Relaxed structures from a DFT study of the C11b WSi2(110) / 2.8 O atoms per nm² / C11b WSi2(110) junction

They can include metastable forms and reference structures, such as a clean host or a free molecule. Learned potentials proposed many of the starting structures, and made any amorphous part.

The stack (O2Si78W39), relaxed in r2SCAN under constraints:
119
Lattice="9.0292 0 0 4.4599 7.8509 0 0 0 34" pbc="T T F"
Si 1.114 0.648 6.5
Si 5.629 0.648 6.5
W 3.372 1.963 6.5
W 7.887 1.963 6.5
Si 5.631 3.277 6.5
Si 10.145 3.277 6.5
Si 3.344 4.574 6.5
Si 7.858 4.574 6.5
W 5.602 5.888 6.5
W 10.117 5.888 6.5
Si 7.861 7.203 6.5
Si 12.375 7.203 6.5
W 0 0 8.771
W 4.515 0 8.771
Si 2.258 1.314 8.771
Si 6.773 1.314 8.771
Si 4.486 2.611 8.771
Si 9.001 2.611 8.771
W 2.23 3.925 8.771
W 6.745 3.925 8.771
Si 4.488 5.24 8.771
Si 9.003 5.24 8.771
Si 6.716 6.536 8.771
Si 11.231 6.536 8.771
Si 1.121 0.651 11.042
W 3.378 1.958 11.033
W 7.889 1.965 11.026
Si 10.142 3.275 11.046
Si 3.351 4.577 11.045
Si 7.864 4.58 11.045
W 5.6 5.889 11.022
W 10.116 5.893 11.034
Si 12.365 7.205 11.043
Si 5.644 0.656 11.057
Si 5.628 3.269 11.051
Si 7.855 7.198 11.051
W 9.027 0.009 13.265
Si 2.245 1.293 13.306
Si 4.514 2.611 13.322
Si 8.995 2.619 13.302
W 2.235 3.921 13.304
W 6.745 3.926 13.273
Si 4.492 5.241 13.326
Si 8.971 5.234 13.321
Si 6.731 6.543 13.329
Si 11.254 6.559 13.312
W 8.961 7.834 13.268
Si 6.726 1.292 13.445
Si 1.078 0.644 15.526
W 10.162 5.848 15.523
W 5.592 5.893 15.519
O 8.894 7.744 15.466
W 3.353 1.971 15.555
W 7.936 2.015 15.555
Si 5.653 3.168 15.57
Si 10.127 3.296 15.567
Si 3.369 4.588 15.594
Si 7.837 4.668 15.617
Si 12.267 7.3 15.573
Si 7.489 7.286 16.287
Si 6.747 1.264 17.741
W 9.024 0.026 17.818
Si 2.214 1.426 17.829
Si 4.5 2.542 17.798
Si 9.002 2.628 17.806
W 6.749 3.827 17.825
W 2.255 3.93 17.816
Si 4.59 5.273 17.802
Si 8.986 5.319 17.804
Si 11.197 6.595 17.8
O 8.079 6.937 17.838
Si 7.904 7.187 19.66
Si 1.192 0.56 20.015
Si 5.611 0.593 19.959
Si 3.387 4.566 20.031
Si 7.864 4.618 20
Si 12.395 7.173 20.048
W 3.389 1.933 20.072
W 7.902 1.935 20.057
Si 5.645 3.24 20.054
Si 10.15 3.257 20.053
W 5.614 5.853 20.114
W 10.154 5.852 20.098
Si 2.292 1.264 22.291
Si 6.792 1.28 22.287
Si 4.527 2.582 22.314
Si 9.033 2.583 22.303
W 2.26 3.893 22.326
W 6.78 3.894 22.33
Si 4.522 5.215 22.296
Si 9.014 5.224 22.293
Si 6.773 6.522 22.286
Si 11.269 6.519 22.316
W 4.492 7.831 22.333
W 9.017 7.831 22.362
Si 1.149 0.619 24.58
Si 5.664 0.619 24.58
W 3.407 1.934 24.58
W 7.922 1.934 24.58
Si 5.666 3.248 24.58
Si 10.18 3.248 24.58
Si 3.379 4.545 24.58
Si 7.894 4.545 24.58
W 5.637 5.859 24.58
W 10.152 5.859 24.58
Si 7.896 7.174 24.58
Si 12.41 7.174 24.58
Si 2.293 1.285 26.851
Si 6.808 1.285 26.851
Si 4.521 2.582 26.851
Si 9.036 2.582 26.851
W 2.265 3.896 26.851
W 6.78 3.896 26.851
Si 4.523 5.211 26.851
Si 9.038 5.211 26.851
Si 6.751 6.507 26.851
Si 11.266 6.507 26.851
W 4.495 7.822 26.851
W 9.01 7.822 26.851

The stack (O2Si78W39), relaxed in r2SCAN under constraints:
119
Lattice="9.0292 0 0 4.4599 7.8509 0 0 0 34" pbc="T T F"
Si 1.114 0.648 6.5
Si 5.629 0.648 6.5
W 3.372 1.963 6.5
W 7.887 1.963 6.5
Si 5.631 3.277 6.5
Si 10.145 3.277 6.5
Si 3.344 4.574 6.5
Si 7.858 4.574 6.5
W 5.602 5.888 6.5
W 10.117 5.888 6.5
Si 7.861 7.203 6.5
Si 12.375 7.203 6.5
W 0 0 8.771
W 4.515 0 8.771
Si 2.258 1.314 8.771
Si 6.773 1.314 8.771
Si 4.486 2.611 8.771
Si 9.001 2.611 8.771
W 2.23 3.925 8.771
W 6.745 3.925 8.771
Si 4.488 5.24 8.771
Si 9.003 5.24 8.771
Si 6.716 6.536 8.771
Si 11.231 6.536 8.771
Si 1.117 0.649 11.043
Si 5.628 0.647 11.044
W 3.37 1.962 11.026
W 7.889 1.958 11.025
Si 5.627 3.277 11.04
Si 10.144 3.278 11.05
Si 3.348 4.578 11.042
Si 7.865 4.58 11.031
W 5.6 5.892 11.034
W 10.116 5.888 11.031
Si 7.855 7.199 11.046
Si 12.371 7.198 11.045
W 4.511 0.002 13.293
Si 2.259 1.306 13.304
Si 6.761 1.308 13.296
Si 4.486 2.621 13.302
Si 9.005 2.623 13.301
W 2.233 3.925 13.292
W 6.748 3.923 13.269
Si 4.476 5.232 13.344
Si 8.984 5.239 13.34
Si 6.733 6.535 13.345
Si 11.231 6.526 13.318
W 4.459 7.849 13.317
W 3.381 1.98 15.549
Si 5.646 3.309 15.474
Si 10.132 3.286 15.545
W 10.102 5.889 15.549
Si 1.138 0.662 15.571
Si 5.635 0.657 15.575
W 7.894 1.945 15.555
W 5.59 5.903 15.552
Si 12.336 7.193 15.58
Si 3.381 4.606 15.734
Si 7.806 4.559 15.685
Si 7.82 7.183 15.707
W 4.584 0.046 17.811
Si 2.243 1.202 17.82
Si 6.677 1.568 17.83
Si 4.219 2.643 17.797
Si 8.9 2.738 17.819
W 11.13 3.885 17.811
Si 8.885 5.338 17.815
O 5.475 6.067 17.801
Si 11.23 6.49 17.813
W 4.54 7.68 17.813
O 5.785 3.212 18.047
Si 5.685 3.302 19.935
Si 3.406 4.576 19.908
Si 7.828 7.176 19.916
Si 7.841 4.557 19.986
Si 12.351 7.174 20.046
Si 1.153 0.643 20.057
Si 5.646 0.661 20.056
W 7.93 1.915 20.085
W 3.372 1.954 20.085
Si 10.148 3.267 20.08
W 5.602 5.9 20.069
W 10.115 5.877 20.071
Si 2.277 1.29 22.313
Si 6.779 1.298 22.314
Si 4.516 2.61 22.288
Si 9.026 2.608 22.322
W 2.255 3.913 22.325
W 6.77 3.909 22.339
Si 4.502 5.212 22.267
Si 9.005 5.225 22.287
Si 6.749 6.518 22.276
Si 11.253 6.512 22.305
W 4.481 7.83 22.309
W 8.992 7.838 22.325
Si 1.134 0.632 24.574
Si 5.649 0.632 24.574
W 3.392 1.946 24.574
W 7.907 1.946 24.574
Si 5.651 3.261 24.574
Si 10.165 3.261 24.574
Si 3.364 4.557 24.574
Si 7.879 4.557 24.574
W 5.622 5.872 24.574
W 10.137 5.872 24.574
Si 7.881 7.186 24.574
Si 12.395 7.186 24.574
Si 2.278 1.298 26.844
Si 6.793 1.298 26.844
Si 4.506 2.595 26.844
Si 9.021 2.595 26.844
W 2.25 3.909 26.844
W 6.765 3.909 26.844
Si 4.508 5.223 26.844
Si 9.023 5.223 26.844
Si 6.736 6.52 26.844
Si 11.251 6.52 26.844
W 4.48 7.834 26.844
W 8.995 7.834 26.844

The stack (O2Si78W39), relaxed in r2SCAN under constraints:
119
Lattice="9.0292 0 0 4.4599 7.8509 0 0 0 34" pbc="T T F"
Si 1.114 0.648 6.5
Si 5.629 0.648 6.5
W 3.372 1.963 6.5
W 7.887 1.963 6.5
Si 5.631 3.277 6.5
Si 10.145 3.277 6.5
Si 3.344 4.574 6.5
Si 7.858 4.574 6.5
W 5.602 5.888 6.5
W 10.117 5.888 6.5
Si 7.861 7.203 6.5
Si 12.375 7.203 6.5
W 0 0 8.771
W 4.515 0 8.771
Si 2.258 1.314 8.771
Si 6.773 1.314 8.771
Si 4.486 2.611 8.771
Si 9.001 2.611 8.771
W 2.23 3.925 8.771
W 6.745 3.925 8.771
Si 4.488 5.24 8.771
Si 9.003 5.24 8.771
Si 6.716 6.536 8.771
Si 11.231 6.536 8.771
Si 1.123 0.645 11.037
Si 5.623 0.647 11.048
W 3.371 1.965 11.026
W 7.886 1.959 11.032
Si 5.616 3.283 11.042
Si 10.143 3.278 11.043
Si 7.864 4.586 11.032
W 5.609 5.893 11.003
W 10.119 5.892 11.024
Si 12.375 7.187 11.043
Si 3.36 4.583 11.066
Si 7.848 7.197 11.059
W 4.493 0 13.305
W 9.014 0.005 13.282
Si 2.241 1.306 13.305
Si 6.745 1.314 13.309
Si 4.481 2.648 13.32
Si 9.001 2.618 13.307
W 6.763 3.909 13.257
W 11.247 3.925 13.288
Si 8.991 5.242 13.302
Si 11.262 6.516 13.308
Si 6.691 6.522 13.386
Si 4.546 5.259 13.503
O 4.655 5.069 15.392
W 3.323 1.952 15.533
W 10.115 5.907 15.531
Si 1.087 0.531 15.56
Si 5.594 0.689 15.555
W 7.854 1.975 15.566
Si 10.046 3.232 15.554
Si 5.583 3.438 15.553
Si 7.752 4.683 15.558
Si 12.336 7.31 15.573
Si 3.114 4.482 15.696
Si 7.801 7.196 15.678
W 4.571 0.072 17.805
Si 2.269 1.234 17.81
Si 6.7 1.397 17.798
Si 8.929 2.666 17.805
Si 4.405 2.796 17.79
W 11.113 3.875 17.835
W 6.673 4.02 17.84
Si 8.863 5.374 17.808
Si 11.263 6.453 17.823
W 4.55 7.653 17.829
O 5.518 5.956 17.965
Si 3.321 4.612 19.948
Si 7.792 7.216 19.94
Si 1.103 0.664 20.074
Si 5.587 0.671 20.068
W 3.324 1.982 20.097
W 7.847 1.973 20.052
Si 5.55 3.299 20.058
Si 10.092 3.292 20.086
Si 7.834 4.626 20.062
W 5.558 5.906 20.104
W 10.075 5.913 20.101
Si 12.319 7.194 20.076
W 4.474 0.021 22.346
W 8.988 0.017 22.337
Si 2.216 1.325 22.328
Si 6.724 1.329 22.331
Si 4.443 2.638 22.325
Si 8.962 2.631 22.334
W 6.701 3.945 22.33
W 11.213 3.943 22.347
Si 4.43 5.247 22.312
Si 8.952 5.263 22.328
Si 6.691 6.563 22.314
Si 11.195 6.551 22.329
Si 1.071 0.666 24.598
Si 5.586 0.666 24.598
W 3.329 1.981 24.598
W 7.844 1.981 24.598
Si 5.588 3.295 24.598
Si 10.102 3.295 24.598
Si 3.301 4.592 24.598
Si 7.816 4.592 24.598
W 5.559 5.906 24.598
W 10.074 5.906 24.598
Si 7.818 7.221 24.598
Si 12.332 7.221 24.598
W 4.472 0.018 26.869
W 8.986 0.018 26.869
Si 2.216 1.332 26.869
Si 6.73 1.332 26.869
Si 4.443 2.629 26.869
Si 8.958 2.629 26.869
W 6.702 3.943 26.869
W 11.216 3.943 26.869
Si 4.445 5.258 26.869
Si 8.96 5.258 26.869
Si 6.673 6.554 26.869
Si 11.188 6.554 26.869

The stack (O2Si78W39), relaxed in r2SCAN under constraints:
119
Lattice="9.0292 0 0 4.4599 7.8509 0 0 0 34" pbc="T T F"
Si 1.114 0.648 6.5
Si 5.629 0.648 6.5
W 3.372 1.963 6.5
W 7.887 1.963 6.5
Si 5.631 3.277 6.5
Si 10.145 3.277 6.5
Si 3.344 4.574 6.5
Si 7.858 4.574 6.5
W 5.602 5.888 6.5
W 10.117 5.888 6.5
Si 7.861 7.203 6.5
Si 12.375 7.203 6.5
W 0 0 8.771
W 4.515 0 8.771
Si 2.258 1.314 8.771
Si 6.773 1.314 8.771
Si 4.486 2.611 8.771
Si 9.001 2.611 8.771
W 2.23 3.925 8.771
W 6.745 3.925 8.771
Si 4.488 5.24 8.771
Si 9.003 5.24 8.771
Si 6.716 6.536 8.771
Si 11.231 6.536 8.771
Si 1.139 0.632 11.041
W 3.378 1.954 11.027
W 7.886 1.965 11.029
Si 5.626 3.273 11.037
Si 10.147 3.278 11.034
Si 7.854 4.599 11.048
W 5.592 5.881 10.981
W 10.111 5.893 11.024
Si 12.366 7.199 11.028
Si 5.63 0.649 11.073
Si 3.361 4.582 11.052
Si 7.839 7.189 11.097
W 9.027 0.007 13.227
Si 2.252 1.258 13.306
Si 4.522 2.625 13.297
Si 9.031 2.61 13.276
W 2.249 3.934 13.276
W 6.757 3.935 13.263
Si 8.958 5.265 13.294
Si 11.26 6.554 13.288
W 8.973 7.842 13.322
Si 6.74 1.284 13.415
Si 4.538 5.273 13.355
Si 6.695 6.511 13.733
Si 1.175 0.494 15.513
W 3.399 1.992 15.512
W 7.989 1.982 15.509
Si 5.708 3.117 15.511
Si 10.187 3.257 15.512
Si 7.897 4.478 15.513
Si 3.395 4.596 15.512
W 10.129 5.896 15.512
O 6.533 6.78 15.511
Si 12.3 7.29 15.511
O 9 7.841 15.515
Si 6.693 6.51 17.292
Si 6.739 1.284 17.606
Si 2.251 1.259 17.718
Si 4.521 2.628 17.727
Si 9.029 2.609 17.746
W 2.249 3.935 17.746
Si 4.539 5.274 17.67
Si 8.957 5.265 17.73
Si 11.261 6.554 17.736
W 8.972 7.842 17.7
W 9.027 0.007 17.793
W 6.756 3.936 17.757
Si 5.63 0.65 19.947
Si 7.836 7.188 19.923
Si 1.136 0.631 19.983
W 3.377 1.954 19.997
W 7.885 1.965 19.992
Si 5.626 3.275 19.987
Si 10.147 3.278 19.989
Si 3.359 4.582 19.971
Si 7.851 4.598 19.977
W 5.591 5.88 20.042
W 10.11 5.893 20.001
Si 12.368 7.199 19.998
Si 6.766 1.312 22.243
Si 9.003 2.613 22.243
Si 4.487 5.239 22.243
W 9.025 0.007 22.272
Si 2.255 1.309 22.25
Si 4.491 2.611 22.252
W 2.229 3.925 22.266
W 6.747 3.92 22.272
Si 8.995 5.24 22.25
Si 6.721 6.54 22.251
Si 11.232 6.541 22.255
W 8.971 7.849 22.26
Si 1.113 0.649 24.523
Si 5.628 0.649 24.523
W 3.372 1.963 24.523
W 7.886 1.963 24.523
Si 5.63 3.278 24.523
Si 10.145 3.278 24.523
Si 3.343 4.574 24.523
Si 7.858 4.574 24.523
W 5.602 5.889 24.523
W 10.116 5.889 24.523
Si 7.86 7.203 24.523
Si 12.375 7.203 24.523
W -0.001 0.001 26.794
W 4.514 0.001 26.794
Si 2.258 1.315 26.794
Si 6.772 1.315 26.794
Si 4.486 2.612 26.794
Si 9 2.612 26.794
W 2.229 3.926 26.794
W 6.744 3.926 26.794
Si 4.488 5.24 26.794
Si 9.002 5.24 26.794
Si 6.716 6.537 26.794
Si 11.23 6.537 26.794

The stack (O2Si78W39), relaxed in r2SCAN under constraints:
119
Lattice="9.0292 0 0 4.4599 7.8509 0 0 0 34" pbc="T T F"
Si 1.114 0.648 6.5
Si 5.629 0.648 6.5
W 3.372 1.963 6.5
W 7.887 1.963 6.5
Si 5.631 3.277 6.5
Si 10.145 3.277 6.5
Si 3.344 4.574 6.5
Si 7.858 4.574 6.5
W 5.602 5.888 6.5
W 10.117 5.888 6.5
Si 7.861 7.203 6.5
Si 12.375 7.203 6.5
W 0 0 8.771
W 4.515 0 8.771
Si 2.258 1.314 8.771
Si 6.773 1.314 8.771
Si 4.486 2.611 8.771
Si 9.001 2.611 8.771
W 2.23 3.925 8.771
W 6.745 3.925 8.771
Si 4.488 5.24 8.771
Si 9.003 5.24 8.771
Si 6.716 6.536 8.771
Si 11.231 6.536 8.771
Si 1.116 0.649 11.043
Si 5.641 0.653 11.033
W 3.371 1.965 11.022
W 7.885 1.96 11.031
Si 10.144 3.274 11.047
Si 3.35 4.576 11.049
Si 7.862 4.574 11.041
W 5.597 5.884 11.017
W 10.121 5.882 11.022
Si 7.856 7.198 11.045
Si 5.625 3.269 11.057
Si 12.367 7.199 11.057
W 8.956 7.836 13.225
Si 2.248 1.304 13.311
Si 4.507 2.578 13.343
Si 9.007 2.61 13.303
W 2.232 3.922 13.293
W 6.742 3.924 13.275
Si 4.481 5.234 13.337
Si 8.99 5.229 13.309
Si 6.716 6.535 13.3
Si 11.217 6.567 13.345
W 4.461 7.845 13.278
Si 6.743 1.294 13.423
Si 7.944 7.242 15.443
W 3.333 1.983 15.546
W 7.978 2.006 15.528
W 10.114 5.832 15.538
W 5.588 5.877 15.511
Si 1.168 0.595 15.631
Si 5.655 3.124 15.567
Si 10.158 3.278 15.601
Si 3.366 4.594 15.593
Si 7.836 4.628 15.63
Si 12.261 7.284 15.591
Si 6.989 1.413 17.705
W 0.01 0.018 17.821
Si 2.579 0.89 17.793
Si 9.118 2.639 17.82
Si 4.375 2.667 17.786
W 6.749 3.845 17.82
W 2.266 3.972 17.827
Si 4.573 5.287 17.817
Si 8.784 5.631 17.795
Si 11.13 6.563 17.806
O 5.715 0.376 18.006
O 7.786 7.111 18.114
Si 5.59 0.554 19.851
Si 7.854 7.148 19.91
Si 1.168 0.579 20.002
Si 5.631 3.198 20.046
Si 10.154 3.239 20.029
Si 3.364 4.554 20.049
Si 7.855 4.579 20.007
Si 12.355 7.169 20.039
W 3.373 1.938 20.095
W 7.903 1.927 20.083
W 10.124 5.814 20.136
W 5.578 5.832 20.153
Si 2.259 1.257 22.306
Si 6.764 1.258 22.293
Si 4.505 2.555 22.311
Si 9.013 2.568 22.309
W 2.235 3.873 22.346
W 6.751 3.871 22.345
Si 4.488 5.189 22.31
Si 8.991 5.19 22.318
Si 6.733 6.497 22.317
Si 11.239 6.504 22.32
W 4.463 7.812 22.343
W 8.975 7.802 22.371
Si 1.119 0.6 24.589
Si 5.634 0.6 24.589
W 3.378 1.914 24.589
W 7.892 1.914 24.589
Si 5.636 3.229 24.589
Si 10.151 3.229 24.589
Si 3.349 4.525 24.589
Si 7.864 4.525 24.589
W 5.608 5.84 24.589
W 10.122 5.84 24.589
Si 7.866 7.154 24.589
Si 12.381 7.154 24.589
Si 2.264 1.266 26.86
Si 6.778 1.266 26.86
Si 4.492 2.562 26.86
Si 9.006 2.562 26.86
W 2.235 3.877 26.86
W 6.75 3.877 26.86
Si 4.494 5.191 26.86
Si 9.008 5.191 26.86
Si 6.722 6.488 26.86
Si 11.236 6.488 26.86
W 4.465 7.802 26.86
W 8.98 7.802 26.86

The stack (O2Si78W39), relaxed in r2SCAN under constraints:
119
Lattice="9.0292 0 0 4.4599 7.8509 0 0 0 34" pbc="T T F"
Si 1.114 0.648 6.5
Si 5.629 0.648 6.5
W 3.372 1.963 6.5
W 7.887 1.963 6.5
Si 5.631 3.277 6.5
Si 10.145 3.277 6.5
Si 3.344 4.574 6.5
Si 7.858 4.574 6.5
W 5.602 5.888 6.5
W 10.117 5.888 6.5
Si 7.861 7.203 6.5
Si 12.375 7.203 6.5
W 0 0 8.771
W 4.515 0 8.771
Si 2.258 1.314 8.771
Si 6.773 1.314 8.771
Si 4.486 2.611 8.771
Si 9.001 2.611 8.771
W 2.23 3.925 8.771
W 6.745 3.925 8.771
Si 4.488 5.24 8.771
Si 9.003 5.24 8.771
Si 6.716 6.536 8.771
Si 11.231 6.536 8.771
Si 1.123 0.651 11.048
W 3.367 1.969 11.015
W 7.881 1.961 11.023
Si 10.139 3.275 11.039
Si 3.352 4.58 11.047
Si 7.863 4.582 11.046
W 5.605 5.891 11.029
W 10.12 5.881 11.013
Si 5.629 0.649 11.064
Si 5.623 3.269 11.053
Si 7.855 7.2 11.064
Si 12.365 7.203 11.052
W 8.965 7.849 13.227
W 9.027 0.003 13.265
Si 2.268 1.285 13.347
Si 4.488 2.585 13.335
Si 9.014 2.619 13.277
W 2.23 3.923 13.254
W 6.739 3.926 13.266
Si 4.491 5.243 13.331
Si 8.974 5.267 13.327
Si 11.212 6.561 13.325
Si 6.731 1.289 13.423
Si 6.738 6.555 13.412
W 7.98 2.026 15.508
Si 5.653 3.07 15.534
Si 10.129 3.29 15.544
W 10.149 5.801 15.518
Si 12.243 7.304 15.542
Si 1.188 0.562 15.588
W 3.308 2.049 15.571
Si 3.366 4.611 15.563
Si 7.817 4.648 15.564
W 5.538 5.858 15.576
Si 8.859 7.796 16.432
O 5.621 0.397 17.626
Si 6.92 1.439 17.672
Si 8.862 5.412 17.743
W 8.975 0.057 17.811
Si 2.197 1.441 17.788
Si 4.367 2.745 17.81
Si 9.02 2.703 17.788
W 6.688 3.87 17.804
W 11.227 3.984 17.842
Si 4.545 5.331 17.834
Si 11.142 6.592 17.778
O 7.948 6.989 17.772
Si 7.853 7.246 19.579
Si 1.128 0.607 20.011
Si 5.579 3.281 20.045
Si 3.314 4.624 20.047
Si 7.793 4.68 19.998
Si 12.305 7.23 20.027
W 3.324 1.981 20.071
W 7.821 1.979 20.055
Si 10.08 3.311 20.057
W 5.55 5.909 20.12
W 10.074 5.905 20.112
Si 5.519 0.632 20.166
W 8.982 0.036 22.338
Si 2.215 1.315 22.298
Si 6.726 1.338 22.331
Si 4.446 2.641 22.328
Si 8.957 2.636 22.31
W 6.704 3.945 22.338
W 11.214 3.944 22.332
Si 4.451 5.272 22.304
Si 8.934 5.277 22.305
Si 6.693 6.576 22.298
Si 11.196 6.565 22.329
W 4.478 0.032 22.401
Si 1.069 0.674 24.595
Si 5.583 0.674 24.595
W 3.327 1.989 24.595
W 7.842 1.989 24.595
Si 5.585 3.303 24.595
Si 10.1 3.303 24.595
Si 3.299 4.6 24.595
Si 7.813 4.6 24.595
W 5.557 5.914 24.595
W 10.071 5.914 24.595
Si 7.815 7.228 24.595
Si 12.33 7.228 24.595
W 4.469 0.026 26.866
W 8.984 0.026 26.866
Si 2.213 1.34 26.866
Si 6.728 1.34 26.866
Si 4.441 2.637 26.866
Si 8.955 2.637 26.866
W 6.699 3.951 26.866
W 11.214 3.951 26.866
Si 4.443 5.266 26.866
Si 8.958 5.266 26.866
Si 6.671 6.562 26.866
Si 11.185 6.562 26.866

The stack (O2Si78W39), relaxed in r2SCAN under constraints:
119
Lattice="9.0292 0 0 4.4599 7.8509 0 0 0 34" pbc="T T F"
Si 1.114 0.648 6.5
Si 5.629 0.648 6.5
W 3.372 1.963 6.5
W 7.887 1.963 6.5
Si 5.631 3.277 6.5
Si 10.145 3.277 6.5
Si 3.344 4.574 6.5
Si 7.858 4.574 6.5
W 5.602 5.888 6.5
W 10.117 5.888 6.5
Si 7.861 7.203 6.5
Si 12.375 7.203 6.5
W 0 0 8.771
W 4.515 0 8.771
Si 2.258 1.314 8.771
Si 6.773 1.314 8.771
Si 4.486 2.611 8.771
Si 9.001 2.611 8.771
W 2.23 3.925 8.771
W 6.745 3.925 8.771
Si 4.488 5.24 8.771
Si 9.003 5.24 8.771
Si 6.716 6.536 8.771
Si 11.231 6.536 8.771
Si 1.12 0.659 11.046
Si 5.64 0.651 11.041
W 7.892 1.947 11.03
W 3.373 1.958 11.013
Si 3.347 4.571 11.04
W 5.587 5.893 11.008
W 10.109 5.895 11.027
Si 7.868 7.2 11.02
Si 5.624 3.284 11.053
Si 10.138 3.282 11.069
Si 7.877 4.568 11.054
Si 12.368 7.186 11.058
Si 6.752 6.572 13.139
W 6.737 3.918 13.201
W 11.244 3.923 13.239
W 0.001 0.003 13.293
W 4.505 0.013 13.277
Si 6.766 1.324 13.321
Si 4.463 2.61 13.315
Si 11.245 6.504 13.345
Si 2.239 1.323 13.355
Si 8.979 2.668 13.381
Si 8.937 5.219 13.493
Si 4.409 5.275 13.456
O 5.387 4.797 14.788
Si 1.166 0.456 15.597
Si 5.702 0.735 15.587
W 3.407 1.937 15.573
W 7.876 1.999 15.57
Si 10.22 3.328 15.575
W 10.228 5.936 15.587
Si 8.153 7.249 15.562
Si 12.371 7.318 15.587
Si 5.668 3.36 15.674
O 6.592 6.701 15.816
Si 6.625 6.509 17.644
Si 8.895 5.292 17.742
Si 2.224 1.328 17.814
Si 6.728 1.362 17.846
Si 4.428 2.718 17.787
Si 8.953 2.697 17.77
Si 11.243 6.536 17.819
W 4.499 0.057 17.883
W 8.977 0.05 17.885
W 11.211 3.968 17.888
Si 4.479 5.296 17.888
W 6.684 3.945 17.963
Si 1.08 0.7 20.102
Si 5.587 0.703 20.104
W 3.324 2.012 20.132
W 7.846 2.006 20.133
Si 5.577 3.326 20.113
Si 10.096 3.334 20.076
Si 3.299 4.633 20.119
Si 7.824 4.639 20.118
W 10.063 5.943 20.125
Si 7.801 7.245 20.074
Si 12.324 7.249 20.117
W 5.546 5.945 20.17
W 4.467 0.058 22.393
W 8.982 0.061 22.403
Si 2.207 1.37 22.373
Si 6.723 1.37 22.377
Si 4.442 2.67 22.381
Si 8.961 2.671 22.373
W 6.701 3.979 22.401
W 11.211 3.984 22.397
Si 4.44 5.295 22.379
Si 8.954 5.295 22.375
Si 6.679 6.596 22.388
Si 11.186 6.595 22.379
Si 1.068 0.706 24.654
Si 5.582 0.706 24.654
W 3.326 2.021 24.654
W 7.841 2.021 24.654
Si 5.584 3.335 24.654
Si 10.099 3.335 24.654
Si 3.298 4.632 24.654
Si 7.812 4.632 24.654
W 5.556 5.946 24.654
W 10.071 5.946 24.654
Si 7.814 7.26 24.654
Si 12.329 7.26 24.654
W 4.468 0.058 26.925
W 8.983 0.058 26.925
Si 2.212 1.372 26.925
Si 6.727 1.372 26.925
Si 4.44 2.669 26.925
Si 8.954 2.669 26.925
W 6.698 3.983 26.925
W 11.213 3.983 26.925
Si 4.442 5.298 26.925
Si 8.957 5.298 26.925
Si 6.67 6.594 26.925
Si 11.184 6.594 26.925

The stack (O2Si78W39), relaxed in r2SCAN under constraints:
119
Lattice="9.0292 0 0 4.4599 7.8509 0 0 0 34" pbc="T T F"
Si 1.114 0.648 6.5
Si 5.629 0.648 6.5
W 3.372 1.963 6.5
W 7.887 1.963 6.5
Si 5.631 3.277 6.5
Si 10.145 3.277 6.5
Si 3.344 4.574 6.5
Si 7.858 4.574 6.5
W 5.602 5.888 6.5
W 10.117 5.888 6.5
Si 7.861 7.203 6.5
Si 12.375 7.203 6.5
W 0 0 8.771
W 4.515 0 8.771
Si 2.258 1.314 8.771
Si 6.773 1.314 8.771
Si 4.486 2.611 8.771
Si 9.001 2.611 8.771
W 2.23 3.925 8.771
W 6.745 3.925 8.771
Si 4.488 5.24 8.771
Si 9.003 5.24 8.771
Si 6.716 6.536 8.771
Si 11.231 6.536 8.771
Si 1.124 0.648 11.031
W 3.379 1.959 11.029
W 7.887 1.964 11.041
Si 5.622 3.276 11.044
Si 10.15 3.28 11.036
Si 7.863 4.58 11.034
W 5.605 5.889 11.004
W 10.114 5.893 11.029
Si 12.368 7.197 11.035
Si 5.633 0.65 11.072
Si 3.362 4.583 11.068
Si 7.858 7.201 11.058
W 0.001 0 13.252
Si 2.261 1.282 13.295
Si 4.513 2.624 13.308
Si 9.022 2.616 13.29
W 2.244 3.934 13.29
W 6.744 3.93 13.277
Si 8.959 5.247 13.313
Si 6.691 6.524 13.267
Si 11.249 6.544 13.291
W 8.95 7.834 13.317
Si 6.729 1.285 13.426
Si 4.532 5.274 13.443
Si 1.193 0.6 15.449
W 3.371 1.974 15.531
W 7.995 1.986 15.533
Si 5.691 3.101 15.533
Si 10.172 3.294 15.535
Si 7.821 4.535 15.532
Si 3.376 4.603 15.542
W 10.09 5.886 15.527
Si 12.102 7.389 15.514
O 8.812 7.761 15.538
O 5.905 6.955 16.259
Si 6.752 1.269 17.643
Si 6.792 6.489 17.665
Si 11.252 6.542 17.749
Si 2.254 1.331 17.801
Si 4.522 2.598 17.757
Si 9.015 2.61 17.772
W 2.237 3.923 17.783
W 6.747 3.919 17.794
Si 4.47 5.191 17.761
Si 8.98 5.235 17.751
W 4.447 7.826 17.792
W 8.958 7.833 17.772
Si 1.122 0.636 20.025
Si 5.637 0.646 19.995
W 3.377 1.958 20.043
W 7.889 1.96 20.022
Si 5.627 3.269 20.023
Si 10.143 3.275 20.035
Si 3.356 4.577 20.019
Si 7.862 4.585 20.023
W 5.611 5.888 20.033
W 10.119 5.888 20.037
Si 7.859 7.202 20.001
Si 12.374 7.196 20.01
Si 2.257 1.307 22.294
Si 6.772 1.307 22.285
Si 4.495 2.608 22.299
Si 9.003 2.607 22.284
W 2.234 3.922 22.299
W 6.749 3.921 22.3
Si 4.491 5.237 22.285
Si 9.002 5.237 22.293
Si 6.721 6.532 22.289
Si 11.237 6.537 22.292
W 4.461 7.848 22.301
W 8.977 7.848 22.296
Si 1.117 0.645 24.56
Si 5.632 0.645 24.56
W 3.376 1.959 24.56
W 7.89 1.959 24.56
Si 5.634 3.273 24.56
Si 10.148 3.273 24.56
Si 3.347 4.57 24.56
Si 7.862 4.57 24.56
W 5.605 5.884 24.56
W 10.12 5.884 24.56
Si 7.864 7.199 24.56
Si 12.378 7.199 24.56
Si 2.262 1.311 26.831
Si 6.776 1.311 26.831
Si 4.489 2.607 26.831
Si 9.004 2.607 26.831
W 2.233 3.922 26.831
W 6.748 3.922 26.831
Si 4.492 5.236 26.831
Si 9.006 5.236 26.831
Si 6.719 6.533 26.831
Si 11.234 6.533 26.831
W 4.463 7.847 26.831
W 8.978 7.847 26.831
